Relaxed structures from a DFT study of CF2 adsorbed on fluorinated rutile TiO2(110), with 5.2 terminal F and 5.2 bridging F per nm²

They can include metastable forms and reference structures, such as a clean host or a free molecule. Learned potentials proposed many of the starting structures, and made any amorphous part.

A slab (CF14H12O72Ti36), relaxed in r2SCAN+rVV10 with the first 54 atoms held:
135
Lattice="10.9719 0 0 3.3121 10.4601 0 0 0 28" pbc="T T F"
H 0.694 0.504 5
H 3.074 2.247 5
H 5.455 3.991 5
H 7.835 5.734 5
H 10.216 7.477 5
H 12.597 9.221 5
H 6.2 1.511 5.433
O 2.484 1.582 5.391
O 4.865 3.325 5.391
H 8.581 3.255 5.433
H 10.962 4.998 5.433
O 7.245 5.068 5.391
H 2.371 6.741 5.433
O 9.626 6.812 5.391
H 4.751 8.485 5.433
O 12.007 8.555 5.391
H 7.132 10.228 5.433
O 3.415 10.299 5.391
O 6.676 0.872 6.001
O 9.057 2.615 6.001
O 11.438 4.358 6.001
O 2.846 6.102 6.001
O 5.227 7.845 6.001
O 7.608 9.588 6.001
Ti 0 0 7.27
Ti 5.486 0 7.27
O 9.032 0.152 7.27
O 4.321 1.591 7.27
Ti 2.381 1.743 7.27
Ti 7.867 1.743 7.27
O 11.413 1.895 7.27
O 6.701 3.335 7.27
Ti 4.761 3.487 7.27
Ti 10.247 3.487 7.27
O 2.821 3.639 7.27
O 9.082 5.078 7.27
Ti 1.656 5.23 7.27
Ti 7.142 5.23 7.27
O 5.202 5.382 7.27
O 11.463 6.821 7.27
Ti 4.037 6.973 7.27
Ti 9.523 6.973 7.27
O 7.583 7.125 7.27
O 2.871 8.565 7.27
Ti 6.417 8.717 7.27
Ti 11.903 8.717 7.27
O 9.963 8.869 7.27
O 5.252 10.308 7.27
O 6.676 0.872 8.538
O 9.057 2.615 8.538
O 11.438 4.358 8.538
O 2.846 6.102 8.538
O 5.227 7.845 8.538
O 7.608 9.588 8.538
O 2.41 1.74 9.291
O 4.795 3.488 9.307
O 7.159 5.22 9.326
O 9.543 6.966 9.326
O 11.909 8.697 9.308
O 3.322 10.443 9.292
Ti 1.209 0.864 10.383
O 8.628 0.716 10.538
Ti 6.69 0.862 10.482
O 4.754 1.01 10.549
O 11.012 2.453 10.533
Ti 9.071 2.603 10.483
Ti 3.693 2.683 10.524
O 2.416 4.202 10.538
Ti 11.454 4.347 10.483
Ti 2.86 6.092 10.482
Ti 8.351 6.095 10.529
Ti 5.237 7.838 10.483
O 3.305 7.983 10.549
Ti 13.009 9.505 10.524
Ti 7.619 9.583 10.483
O 5.681 9.734 10.541
O 7.141 2.749 10.568
O 9.523 4.488 10.561
O 4.794 5.954 10.559
O 11.899 6.233 10.568
O 7.171 7.699 10.552
O 9.552 9.438 10.559
Ti 6.019 4.386 10.678
Ti 10.683 7.802 10.679
O 0.03 0.001 11.823
O 2.384 1.726 11.822
O 4.763 3.471 11.857
O 7.161 5.228 11.868
O 9.533 6.964 11.867
O 11.932 8.721 11.857
O 6.695 0.861 12.54
O 9.083 2.591 12.537
O 11.464 4.334 12.537
O 2.862 6.089 12.541
O 5.234 7.855 12.539
O 7.607 9.593 12.539
Ti 2.396 1.734 13.59
Ti 3.33 10.452 13.592
Ti 7.867 1.758 13.737
Ti 10.257 3.486 13.733
Ti 12.625 5.243 13.737
Ti 4.07 6.94 13.733
Ti 6.444 8.693 13.739
Ti 8.831 10.426 13.732
O 6.722 3.291 13.842
O 9.118 5.042 13.832
O 5.187 5.388 13.84
O 11.51 6.797 13.841
O 7.577 7.145 13.834
O 9.974 8.894 13.84
O 9.08 0.179 13.892
O 4.307 1.547 13.887
O 11.427 1.889 13.879
O 2.793 3.61 13.893
O 2.929 8.573 13.887
O 5.266 10.303 13.907
Ti 4.75 3.458 14.011
Ti 7.158 5.218 13.964
Ti 9.541 6.963 13.965
Ti 11.946 8.727 14.011
F 6.691 0.862 15.056
F 9.074 2.614 15.061
F 11.445 4.35 15.061
F 2.863 6.094 15.056
F 5.249 7.829 15.061
F 7.628 9.571 15.061
F 7.154 5.221 15.721
F 9.54 6.968 15.721
F 4.765 3.468 15.768
F 11.932 8.716 15.768
F 0.29 0.256 16.227
F 2.05 1.553 16.236
C 1.394 0.596 16.916
F 5.478 10.009 17.046
F 1.038 1.072 18.08

A slab (CF14H12O72Ti36), relaxed in r2SCAN+rVV10 with the first 54 atoms held:
135
Lattice="10.9719 0 0 3.3121 10.4601 0 0 0 28" pbc="T T F"
H 0.694 0.504 5
H 3.074 2.247 5
H 5.455 3.991 5
H 7.835 5.734 5
H 10.216 7.477 5
H 12.597 9.221 5
H 6.2 1.511 5.433
O 2.484 1.582 5.391
O 4.865 3.325 5.391
H 8.581 3.255 5.433
H 10.962 4.998 5.433
O 7.245 5.068 5.391
H 2.371 6.741 5.433
O 9.626 6.812 5.391
H 4.751 8.485 5.433
O 12.007 8.555 5.391
H 7.132 10.228 5.433
O 3.415 10.299 5.391
O 6.676 0.872 6.001
O 9.057 2.615 6.001
O 11.438 4.358 6.001
O 2.846 6.102 6.001
O 5.227 7.845 6.001
O 7.608 9.588 6.001
Ti 0 0 7.27
Ti 5.486 0 7.27
O 9.032 0.152 7.27
O 4.321 1.591 7.27
Ti 2.381 1.743 7.27
Ti 7.867 1.743 7.27
O 11.413 1.895 7.27
O 6.701 3.335 7.27
Ti 4.761 3.487 7.27
Ti 10.247 3.487 7.27
O 2.821 3.639 7.27
O 9.082 5.078 7.27
Ti 1.656 5.23 7.27
Ti 7.142 5.23 7.27
O 5.202 5.382 7.27
O 11.463 6.821 7.27
Ti 4.037 6.973 7.27
Ti 9.523 6.973 7.27
O 7.583 7.125 7.27
O 2.871 8.565 7.27
Ti 6.417 8.717 7.27
Ti 11.903 8.717 7.27
O 9.963 8.869 7.27
O 5.252 10.308 7.27
O 6.676 0.872 8.538
O 9.057 2.615 8.538
O 11.438 4.358 8.538
O 2.846 6.102 8.538
O 5.227 7.845 8.538
O 7.608 9.588 8.538
O 2.412 1.73 9.28
O 4.784 3.477 9.279
O 7.16 5.226 9.278
O 9.543 6.972 9.28
O 11.929 8.708 9.278
O 3.337 10.443 9.28
O 8.628 0.725 10.515
Ti 6.689 0.857 10.478
O 11.001 2.465 10.522
Ti 9.06 2.598 10.501
O 7.144 2.75 10.528
O 2.404 4.202 10.515
Ti 11.442 4.342 10.5
O 9.52 4.488 10.535
Ti 2.844 6.078 10.478
O 11.894 6.227 10.528
O 7.169 7.698 10.529
Ti 5.242 7.837 10.531
Ti 7.6 9.565 10.531
O 5.691 9.716 10.538
Ti 1.158 0.836 10.572
O 4.764 0.996 10.571
Ti 3.544 2.57 10.571
Ti 5.922 4.319 10.569
O 4.787 5.957 10.551
Ti 8.309 6.056 10.563
Ti 10.682 7.805 10.578
O 3.313 7.968 10.571
O 9.548 9.443 10.552
Ti 13.067 9.544 10.562
O 2.388 1.727 11.823
O 4.773 3.483 11.807
O 7.162 5.236 11.822
O 9.524 6.966 11.822
O 11.914 8.712 11.806
O 3.339 10.458 11.825
O 6.767 0.908 12.482
O 9.08 2.608 12.517
O 11.447 4.341 12.517
O 2.793 6.033 12.483
O 5.284 7.869 12.562
O 7.577 9.547 12.562
Ti 5.468 0.07 13.549
Ti 3.983 7.018 13.549
O 4.364 1.581 13.703
Ti 10.208 3.55 13.682
O 5.191 5.381 13.727
O 2.879 8.529 13.703
O 9.978 8.887 13.728
O 9.041 0.177 13.811
Ti 7.843 1.807 13.756
O 11.42 1.898 13.81
O 6.748 3.313 13.783
O 2.805 3.646 13.812
O 9.108 5.056 13.778
Ti 12.583 5.278 13.757
O 11.48 6.778 13.784
Ti 10.943 0.035 13.892
Ti 2.365 1.787 13.895
Ti 4.731 3.523 13.887
Ti 7.099 5.269 13.889
Ti 9.508 7.031 13.894
O 7.559 7.17 13.893
Ti 11.886 8.763 13.887
O 5.31 10.242 13.88
Ti 6.395 8.755 13.971
F 6.707 0.881 14.976
F 9.088 2.622 15.029
F 11.431 4.338 15.03
F 2.839 6.083 14.976
F 4.959 7.605 15.061
F 7.928 9.779 15.062
F 4.806 3.452 15.643
F 11.935 8.673 15.643
F 2.479 1.695 15.656
F 7.13 5.206 15.653
F 9.561 6.988 15.657
F 3.343 10.359 15.654
C 6.389 8.771 16.188
F 7.014 7.92 16.898
F 5.786 9.603 16.932

A slab (CF14H12O72Ti36), relaxed in r2SCAN+rVV10 with the first 54 atoms held:
135
Lattice="10.9719 0 0 3.3121 10.4601 0 0 0 28" pbc="T T F"
H 0.694 0.504 5
H 3.074 2.247 5
H 5.455 3.991 5
H 7.835 5.734 5
H 10.216 7.477 5
H 12.597 9.221 5
H 6.2 1.511 5.433
O 2.484 1.582 5.391
O 4.865 3.325 5.391
H 8.581 3.255 5.433
H 10.962 4.998 5.433
O 7.245 5.068 5.391
H 2.371 6.741 5.433
O 9.626 6.812 5.391
H 4.751 8.485 5.433
O 12.007 8.555 5.391
H 7.132 10.228 5.433
O 3.415 10.299 5.391
O 6.676 0.872 6.001
O 9.057 2.615 6.001
O 11.438 4.358 6.001
O 2.846 6.102 6.001
O 5.227 7.845 6.001
O 7.608 9.588 6.001
Ti 0 0 7.27
Ti 5.486 0 7.27
O 9.032 0.152 7.27
O 4.321 1.591 7.27
Ti 2.381 1.743 7.27
Ti 7.867 1.743 7.27
O 11.413 1.895 7.27
O 6.701 3.335 7.27
Ti 4.761 3.487 7.27
Ti 10.247 3.487 7.27
O 2.821 3.639 7.27
O 9.082 5.078 7.27
Ti 1.656 5.23 7.27
Ti 7.142 5.23 7.27
O 5.202 5.382 7.27
O 11.463 6.821 7.27
Ti 4.037 6.973 7.27
Ti 9.523 6.973 7.27
O 7.583 7.125 7.27
O 2.871 8.565 7.27
Ti 6.417 8.717 7.27
Ti 11.903 8.717 7.27
O 9.963 8.869 7.27
O 5.252 10.308 7.27
O 6.676 0.872 8.538
O 9.057 2.615 8.538
O 11.438 4.358 8.538
O 2.846 6.102 8.538
O 5.227 7.845 8.538
O 7.608 9.588 8.538
O 2.402 1.736 9.279
O 4.787 3.472 9.281
O 7.168 5.213 9.281
O 9.552 6.958 9.282
O 11.93 8.704 9.279
O 3.334 10.452 9.278
O 8.62 0.724 10.547
Ti 6.677 0.855 10.476
O 4.754 0.995 10.531
O 11.004 2.462 10.519
Ti 9.083 2.604 10.547
O 2.409 4.211 10.547
Ti 11.434 4.328 10.548
O 9.523 4.484 10.544
O 4.797 5.951 10.509
Ti 2.856 6.093 10.476
O 7.174 7.692 10.521
Ti 5.234 7.822 10.502
O 3.317 7.977 10.532
O 9.551 9.433 10.509
Ti 7.621 9.572 10.502
O 5.694 9.714 10.543
Ti 1.183 0.825 10.551
Ti 3.559 2.59 10.561
O 7.146 2.739 10.572
Ti 5.941 4.319 10.58
Ti 8.312 6.069 10.555
O 11.905 6.224 10.571
Ti 10.694 7.802 10.582
Ti 13.066 9.55 10.559
O 2.391 1.732 11.816
O 4.768 3.482 11.808
O 7.164 5.226 11.819
O 9.534 6.961 11.821
O 11.918 8.718 11.809
O 3.335 10.458 11.817
O 6.644 0.802 12.482
O 2.932 6.119 12.482
O 5.257 7.806 12.517
O 7.646 9.556 12.518
O 9.144 2.617 12.56
O 11.419 4.284 12.56
Ti 7.93 1.664 13.537
Ti 1.722 5.152 13.538
O 9.038 0.15 13.741
O 6.712 3.285 13.71
O 2.834 3.642 13.742
O 11.518 6.804 13.712
Ti 6.504 8.609 13.671
O 4.362 1.541 13.796
Ti 2.485 1.653 13.845
O 11.404 1.921 13.813
O 5.213 5.389 13.801
Ti 4.117 6.875 13.762
O 7.603 7.111 13.785
O 2.919 8.519 13.796
O 9.965 8.868 13.803
Ti 3.377 10.341 13.844
O 5.297 10.26 13.759
Ti 8.878 10.361 13.763
Ti 4.808 3.434 13.899
O 9.142 5.008 13.863
Ti 7.229 5.124 13.886
Ti 9.607 6.866 13.89
Ti 11.95 8.664 13.898
Ti 10.358 3.345 14.089
F 6.703 0.858 14.975
F 8.814 2.56 15.012
F 11.574 4.579 15.013
F 2.862 6.08 14.975
F 5.266 7.837 15.022
F 7.614 9.557 15.023
F 0.018 0.036 15.617
F 2.357 1.747 15.618
F 7.14 5.172 15.648
F 4.776 3.473 15.656
F 9.591 6.966 15.651
F 11.925 8.708 15.655
C 10.782 2.763 16.443
F 10.049 2.014 17.165
F 11.719 3.231 17.166

A slab (CF14H12O72Ti36), relaxed in r2SCAN+rVV10 with the first 54 atoms held:
135
Lattice="10.9719 0 0 3.3121 10.4601 0 0 0 28" pbc="T T F"
H 0.694 0.504 5
H 3.074 2.247 5
H 5.455 3.991 5
H 7.835 5.734 5
H 10.216 7.477 5
H 12.597 9.221 5
H 6.2 1.511 5.433
O 2.484 1.582 5.391
O 4.865 3.325 5.391
H 8.581 3.255 5.433
H 10.962 4.998 5.433
O 7.245 5.068 5.391
H 2.371 6.741 5.433
O 9.626 6.812 5.391
H 4.751 8.485 5.433
O 12.007 8.555 5.391
H 7.132 10.228 5.433
O 3.415 10.299 5.391
O 6.676 0.872 6.001
O 9.057 2.615 6.001
O 11.438 4.358 6.001
O 2.846 6.102 6.001
O 5.227 7.845 6.001
O 7.608 9.588 6.001
Ti 0 0 7.27
Ti 5.486 0 7.27
O 9.032 0.152 7.27
O 4.321 1.591 7.27
Ti 2.381 1.743 7.27
Ti 7.867 1.743 7.27
O 11.413 1.895 7.27
O 6.701 3.335 7.27
Ti 4.761 3.487 7.27
Ti 10.247 3.487 7.27
O 2.821 3.639 7.27
O 9.082 5.078 7.27
Ti 1.656 5.23 7.27
Ti 7.142 5.23 7.27
O 5.202 5.382 7.27
O 11.463 6.821 7.27
Ti 4.037 6.973 7.27
Ti 9.523 6.973 7.27
O 7.583 7.125 7.27
O 2.871 8.565 7.27
Ti 6.417 8.717 7.27
Ti 11.903 8.717 7.27
O 9.963 8.869 7.27
O 5.252 10.308 7.27
O 6.676 0.872 8.538
O 9.057 2.615 8.538
O 11.438 4.358 8.538
O 2.846 6.102 8.538
O 5.227 7.845 8.538
O 7.608 9.588 8.538
O 2.405 1.733 9.281
O 4.787 3.477 9.279
O 7.166 5.219 9.28
O 9.549 6.964 9.28
O 11.929 8.707 9.28
O 3.338 10.451 9.28
O 8.62 0.723 10.53
Ti 6.679 0.853 10.496
O 4.76 0.998 10.543
O 11.001 2.465 10.527
Ti 9.064 2.596 10.503
O 7.142 2.741 10.548
O 2.408 4.209 10.53
Ti 11.44 4.338 10.503
O 9.522 4.485 10.542
O 4.79 5.952 10.527
Ti 2.852 6.082 10.497
O 11.903 6.227 10.548
O 7.17 7.695 10.528
Ti 5.231 7.826 10.499
O 3.311 7.971 10.544
O 9.551 9.438 10.526
Ti 7.614 9.568 10.499
O 5.692 9.714 10.544
Ti 1.164 0.827 10.564
Ti 3.542 2.571 10.579
Ti 5.922 4.313 10.567
Ti 8.302 6.056 10.575
Ti 10.682 7.798 10.572
Ti 13.061 9.542 10.572
O 2.393 1.739 11.822
O 4.771 3.484 11.818
O 7.156 5.226 11.821
O 9.535 6.967 11.821
O 11.916 8.715 11.82
O 3.327 10.456 11.822
O 6.691 0.849 12.514
O 9.089 2.606 12.525
O 11.447 4.334 12.527
O 2.871 6.086 12.517
O 5.246 7.826 12.52
O 7.63 9.571 12.52
Ti 5.452 0.055 13.718
Ti 7.832 1.8 13.689
Ti 12.593 5.283 13.697
Ti 4.002 7.027 13.716
Ti 6.384 8.771 13.705
O 9.033 0.169 13.804
O 4.36 1.553 13.764
O 11.411 1.908 13.824
O 6.733 3.297 13.755
Ti 10.216 3.54 13.754
O 2.817 3.651 13.808
O 9.121 5.038 13.78
O 5.2 5.397 13.808
O 11.501 6.787 13.762
O 7.582 7.138 13.808
O 2.907 8.523 13.763
O 9.961 8.883 13.809
O 5.291 10.269 13.759
Ti 10.947 0.042 13.883
Ti 2.357 1.785 13.904
Ti 4.738 3.53 13.9
Ti 7.117 5.273 13.901
Ti 9.499 7.017 13.904
Ti 11.878 8.759 13.902
F 6.692 0.868 15.012
F 9.033 2.611 15.017
F 11.459 4.378 15.02
F 2.857 6.096 15.014
F 5.239 7.841 15.018
F 7.617 9.582 15.019
F 3.378 10.374 15.645
F 2.462 1.66 15.652
F 4.815 3.427 15.651
F 7.19 5.167 15.652
F 9.576 6.921 15.655
F 11.957 8.667 15.654
C 10.857 2.093 17.277
F 9.739 1.558 17.688
F 0.79 1.649 18.095

A slab (CF14H12O72Ti36), relaxed in r2SCAN+rVV10 with the first 54 atoms held:
135
Lattice="10.9719 0 0 3.3121 10.4601 0 0 0 28" pbc="T T F"
H 0.694 0.504 5
H 3.074 2.247 5
H 5.455 3.991 5
H 7.835 5.734 5
H 10.216 7.477 5
H 12.597 9.221 5
H 6.2 1.511 5.433
O 2.484 1.582 5.391
O 4.865 3.325 5.391
H 8.581 3.255 5.433
H 10.962 4.998 5.433
O 7.245 5.068 5.391
H 2.371 6.741 5.433
O 9.626 6.812 5.391
H 4.751 8.485 5.433
O 12.007 8.555 5.391
H 7.132 10.228 5.433
O 3.415 10.299 5.391
O 6.676 0.872 6.001
O 9.057 2.615 6.001
O 11.438 4.358 6.001
O 2.846 6.102 6.001
O 5.227 7.845 6.001
O 7.608 9.588 6.001
Ti 0 0 7.27
Ti 5.486 0 7.27
O 9.032 0.152 7.27
O 4.321 1.591 7.27
Ti 2.381 1.743 7.27
Ti 7.867 1.743 7.27
O 11.413 1.895 7.27
O 6.701 3.335 7.27
Ti 4.761 3.487 7.27
Ti 10.247 3.487 7.27
O 2.821 3.639 7.27
O 9.082 5.078 7.27
Ti 1.656 5.23 7.27
Ti 7.142 5.23 7.27
O 5.202 5.382 7.27
O 11.463 6.821 7.27
Ti 4.037 6.973 7.27
Ti 9.523 6.973 7.27
O 7.583 7.125 7.27
O 2.871 8.565 7.27
Ti 6.417 8.717 7.27
Ti 11.903 8.717 7.27
O 9.963 8.869 7.27
O 5.252 10.308 7.27
O 6.676 0.872 8.538
O 9.057 2.615 8.538
O 11.438 4.358 8.538
O 2.846 6.102 8.538
O 5.227 7.845 8.538
O 7.608 9.588 8.538
O 2.405 1.736 9.28
O 4.784 3.479 9.28
O 7.165 5.223 9.28
O 9.546 6.966 9.279
O 11.927 8.71 9.279
O 3.336 10.453 9.279
O 8.619 0.724 10.53
Ti 6.68 0.853 10.495
O 4.759 0.999 10.545
O 10.999 2.468 10.531
Ti 9.058 2.598 10.499
O 7.141 2.743 10.539
O 2.408 4.21 10.531
Ti 11.441 4.34 10.499
O 9.521 4.486 10.541
O 4.789 5.955 10.536
Ti 2.848 6.084 10.496
O 11.902 6.23 10.54
O 7.169 7.697 10.53
Ti 5.231 7.829 10.505
O 3.312 7.973 10.544
O 9.549 9.441 10.536
Ti 7.606 9.57 10.504
O 5.69 9.717 10.538
Ti 1.156 0.828 10.572
Ti 3.542 2.571 10.568
Ti 5.921 4.315 10.576
Ti 8.301 6.057 10.571
Ti 10.681 7.801 10.573
Ti 13.062 9.543 10.572
O 2.393 1.737 11.822
O 4.776 3.479 11.819
O 7.156 5.225 11.821
O 9.535 6.967 11.82
O 11.919 8.71 11.819
O 3.328 10.456 11.821
O 6.696 0.87 12.514
O 9.068 2.607 12.52
O 11.451 4.352 12.52
O 2.855 6.091 12.516
O 5.251 7.85 12.528
O 7.603 9.573 12.526
Ti 5.449 0.058 13.684
Ti 7.83 1.801 13.72
Ti 10.21 3.547 13.704
Ti 12.591 5.292 13.718
Ti 4.003 7.032 13.693
O 9.023 0.172 13.796
O 4.35 1.557 13.771
O 11.406 1.916 13.791
O 6.735 3.3 13.777
O 2.817 3.661 13.796
O 9.115 5.046 13.774
O 5.196 5.398 13.793
O 11.497 6.788 13.775
O 7.576 7.144 13.812
O 2.907 8.536 13.774
Ti 6.375 8.78 13.765
O 9.961 8.888 13.786
O 5.285 10.276 13.801
Ti 10.94 0.048 13.904
Ti 2.349 1.8 13.887
Ti 4.736 3.531 13.901
Ti 7.113 5.279 13.903
Ti 9.492 7.024 13.901
Ti 11.876 8.764 13.899
F 6.683 0.865 15.011
F 9.071 2.611 15.019
F 11.447 4.353 15.018
F 2.859 6.099 15.014
F 5.227 7.807 15.02
F 7.662 9.581 15.016
F 2.406 1.735 15.653
F 4.798 3.443 15.654
F 7.179 5.183 15.655
F 9.569 6.937 15.653
F 11.94 8.678 15.652
F 3.316 10.448 15.658
C 5.868 10.011 17.282
F 3.668 0.074 17.719
F 1.636 0.001 18.079

A slab (CF14H12O72Ti36), relaxed in r2SCAN+rVV10 with the first 54 atoms held:
135
Lattice="10.9719 0 0 3.3121 10.4601 0 0 0 28" pbc="T T F"
H 0.694 0.504 5
H 3.074 2.247 5
H 5.455 3.991 5
H 7.835 5.734 5
H 10.216 7.477 5
H 12.597 9.221 5
H 6.2 1.511 5.433
O 2.484 1.582 5.391
O 4.865 3.325 5.391
H 8.581 3.255 5.433
H 10.962 4.998 5.433
O 7.245 5.068 5.391
H 2.371 6.741 5.433
O 9.626 6.812 5.391
H 4.751 8.485 5.433
O 12.007 8.555 5.391
H 7.132 10.228 5.433
O 3.415 10.299 5.391
O 6.676 0.872 6.001
O 9.057 2.615 6.001
O 11.438 4.358 6.001
O 2.846 6.102 6.001
O 5.227 7.845 6.001
O 7.608 9.588 6.001
Ti 0 0 7.27
Ti 5.486 0 7.27
O 9.032 0.152 7.27
O 4.321 1.591 7.27
Ti 2.381 1.743 7.27
Ti 7.867 1.743 7.27
O 11.413 1.895 7.27
O 6.701 3.335 7.27
Ti 4.761 3.487 7.27
Ti 10.247 3.487 7.27
O 2.821 3.639 7.27
O 9.082 5.078 7.27
Ti 1.656 5.23 7.27
Ti 7.142 5.23 7.27
O 5.202 5.382 7.27
O 11.463 6.821 7.27
Ti 4.037 6.973 7.27
Ti 9.523 6.973 7.27
O 7.583 7.125 7.27
O 2.871 8.565 7.27
Ti 6.417 8.717 7.27
Ti 11.903 8.717 7.27
O 9.963 8.869 7.27
O 5.252 10.308 7.27
O 6.676 0.872 8.538
O 9.057 2.615 8.538
O 11.438 4.358 8.538
O 2.846 6.102 8.538
O 5.227 7.845 8.538
O 7.608 9.588 8.538
O 0.013 0.02 9.304
O 2.379 1.76 9.32
O 4.763 3.506 9.318
O 7.135 5.235 9.307
O 9.528 6.988 9.295
O 11.905 8.729 9.299
Ti 1.169 0.848 10.536
Ti 6.665 0.89 10.459
O 4.744 1.023 10.499
Ti 9.061 2.612 10.46
O 7.122 2.758 10.518
Ti 5.961 4.358 10.535
Ti 11.435 4.366 10.462
O 9.508 4.499 10.519
Ti 2.843 6.109 10.462
O 11.892 6.244 10.523
Ti 5.232 7.845 10.46
Ti 10.7 7.841 10.521
O 3.304 7.991 10.52
Ti 7.6 9.605 10.459
O 5.685 9.741 10.518
O 8.6 0.735 10.58
O 10.986 2.475 10.579
Ti 3.558 2.613 10.604
O 2.4 4.224 10.564
O 4.788 5.971 10.578
Ti 8.329 6.095 10.62
O 7.166 7.72 10.58
O 9.539 9.459 10.591
Ti 13.079 9.574 10.617
O 7.172 5.208 11.841
O 9.547 6.947 11.825
O 11.935 8.695 11.829
O 3.339 10.436 11.838
O 2.434 1.733 11.89
O 4.773 3.449 11.885
O 6.551 0.985 12.548
O 8.959 2.697 12.52
O 11.399 4.402 12.51
O 2.829 6.16 12.51
O 5.19 7.973 12.519
O 7.55 9.749 12.547
O 9.964 8.882 13.628
O 8.956 0.225 13.728
Ti 7.8 1.843 13.718
O 11.265 1.954 13.667
Ti 10.175 3.578 13.672
O 2.81 3.668 13.686
Ti 1.659 5.238 13.699
O 5.206 5.552 13.667
Ti 3.983 7.078 13.672
O 7.549 7.23 13.729
Ti 6.354 8.818 13.718
Ti 8.932 10.289 13.664
Ti 4.764 3.806 13.847
O 9.075 5.083 13.844
O 11.504 6.78 13.831
O 2.882 8.583 13.843
Ti 10.828 0.035 13.899
Ti 2.089 1.847 13.853
O 6.622 3.343 13.924
Ti 7.165 5.387 13.905
Ti 9.546 6.959 13.877
Ti 11.922 8.7 13.882
O 5.283 10.397 13.923
O 4.339 1.583 14.787
F 6.739 0.747 15.026
F 9.031 2.647 15.021
F 11.428 4.344 14.998
F 2.875 6.116 14.997
F 5.216 7.889 15.02
F 7.719 9.502 15.026
F 1.986 2.156 15.622
F 4.501 3.999 15.617
F 9.479 7.129 15.631
F 11.783 8.816 15.635
F 10.888 0.129 15.659
F 7.059 5.361 15.664
C 4.428 1.467 16.008
F 3.654 0.752 16.713
F 5.345 1.992 16.709

A slab (CF14H12O72Ti36, net moment 1 μB), relaxed in r2SCAN+rVV10 with the first 54 atoms held:
135
Lattice="10.9719 0 0 3.3121 10.4601 0 0 0 28" pbc="T T F"
H 0.694 0.504 5
H 3.074 2.247 5
H 5.455 3.991 5
H 7.835 5.734 5
H 10.216 7.477 5
H 12.597 9.221 5
H 6.2 1.511 5.433
O 2.484 1.582 5.391
O 4.865 3.325 5.391
H 8.581 3.255 5.433
H 10.962 4.998 5.433
O 7.245 5.068 5.391
H 2.371 6.741 5.433
O 9.626 6.812 5.391
H 4.751 8.485 5.433
O 12.007 8.555 5.391
H 7.132 10.228 5.433
O 3.415 10.299 5.391
O 6.676 0.872 6.001
O 9.057 2.615 6.001
O 11.438 4.358 6.001
O 2.846 6.102 6.001
O 5.227 7.845 6.001
O 7.608 9.588 6.001
Ti 0 0 7.27
Ti 5.486 0 7.27
O 9.032 0.152 7.27
O 4.321 1.591 7.27
Ti 2.381 1.743 7.27
Ti 7.867 1.743 7.27
O 11.413 1.895 7.27
O 6.701 3.335 7.27
Ti 4.761 3.487 7.27
Ti 10.247 3.487 7.27
O 2.821 3.639 7.27
O 9.082 5.078 7.27
Ti 1.656 5.23 7.27
Ti 7.142 5.23 7.27
O 5.202 5.382 7.27
O 11.463 6.821 7.27
Ti 4.037 6.973 7.27
Ti 9.523 6.973 7.27
O 7.583 7.125 7.27
O 2.871 8.565 7.27
Ti 6.417 8.717 7.27
Ti 11.903 8.717 7.27
O 9.963 8.869 7.27
O 5.252 10.308 7.27
O 6.676 0.872 8.538
O 9.057 2.615 8.538
O 11.438 4.358 8.538
O 2.846 6.102 8.538
O 5.227 7.845 8.538
O 7.608 9.588 8.538
O 2.41 1.74 9.293
O 4.795 3.488 9.31
O 7.159 5.22 9.329
O 9.543 6.966 9.329
O 11.908 8.697 9.31
O 3.322 10.442 9.294
Ti 1.209 0.864 10.383
O 8.627 0.717 10.539
Ti 6.69 0.862 10.481
O 4.754 1.01 10.55
O 11.012 2.453 10.534
Ti 9.071 2.603 10.482
Ti 3.693 2.683 10.524
O 2.416 4.202 10.539
Ti 11.454 4.347 10.482
Ti 2.86 6.092 10.481
Ti 8.351 6.095 10.53
Ti 5.237 7.839 10.482
Ti 13.008 9.505 10.524
Ti 7.619 9.583 10.482
O 5.681 9.734 10.542
O 7.141 2.749 10.569
O 9.523 4.488 10.562
O 4.794 5.955 10.56
O 11.899 6.233 10.569
O 7.17 7.7 10.552
O 3.305 7.983 10.55
O 9.551 9.438 10.56
Ti 6.019 4.386 10.679
Ti 10.683 7.802 10.68
O 0.029 0.001 11.825
O 2.384 1.726 11.825
O 4.762 3.471 11.859
O 7.161 5.228 11.869
O 9.532 6.965 11.869
O 11.931 8.721 11.859
O 6.694 0.862 12.541
O 9.084 2.59 12.537
O 11.464 4.334 12.537
O 2.862 6.089 12.541
O 5.233 7.856 12.539
O 7.607 9.594 12.539
Ti 2.396 1.734 13.592
Ti 3.329 10.452 13.593
Ti 7.866 1.758 13.737
Ti 10.257 3.486 13.733
Ti 12.625 5.243 13.737
Ti 4.07 6.94 13.733
Ti 6.443 8.693 13.739
Ti 8.831 10.427 13.733
O 6.723 3.292 13.843
O 9.119 5.041 13.834
O 5.187 5.389 13.841
O 11.509 6.796 13.842
O 7.577 7.147 13.837
O 9.973 8.895 13.841
O 9.079 0.179 13.894
O 4.307 1.548 13.889
O 11.427 1.889 13.88
O 2.794 3.61 13.894
O 2.929 8.574 13.889
O 5.265 10.303 13.908
Ti 4.751 3.459 14.011
Ti 7.159 5.219 13.965
Ti 9.54 6.963 13.966
Ti 11.945 8.727 14.011
F 6.691 0.863 15.056
F 9.075 2.614 15.06
F 11.445 4.35 15.06
F 2.862 6.094 15.056
F 5.248 7.831 15.061
F 7.627 9.573 15.061
F 7.155 5.222 15.722
F 9.54 6.968 15.722
F 4.766 3.468 15.769
F 11.932 8.716 15.769
F 0.285 0.258 16.231
F 2.045 1.554 16.238
C 1.389 0.598 16.919
F 5.472 10.01 17.05
F 1.034 1.074 18.083
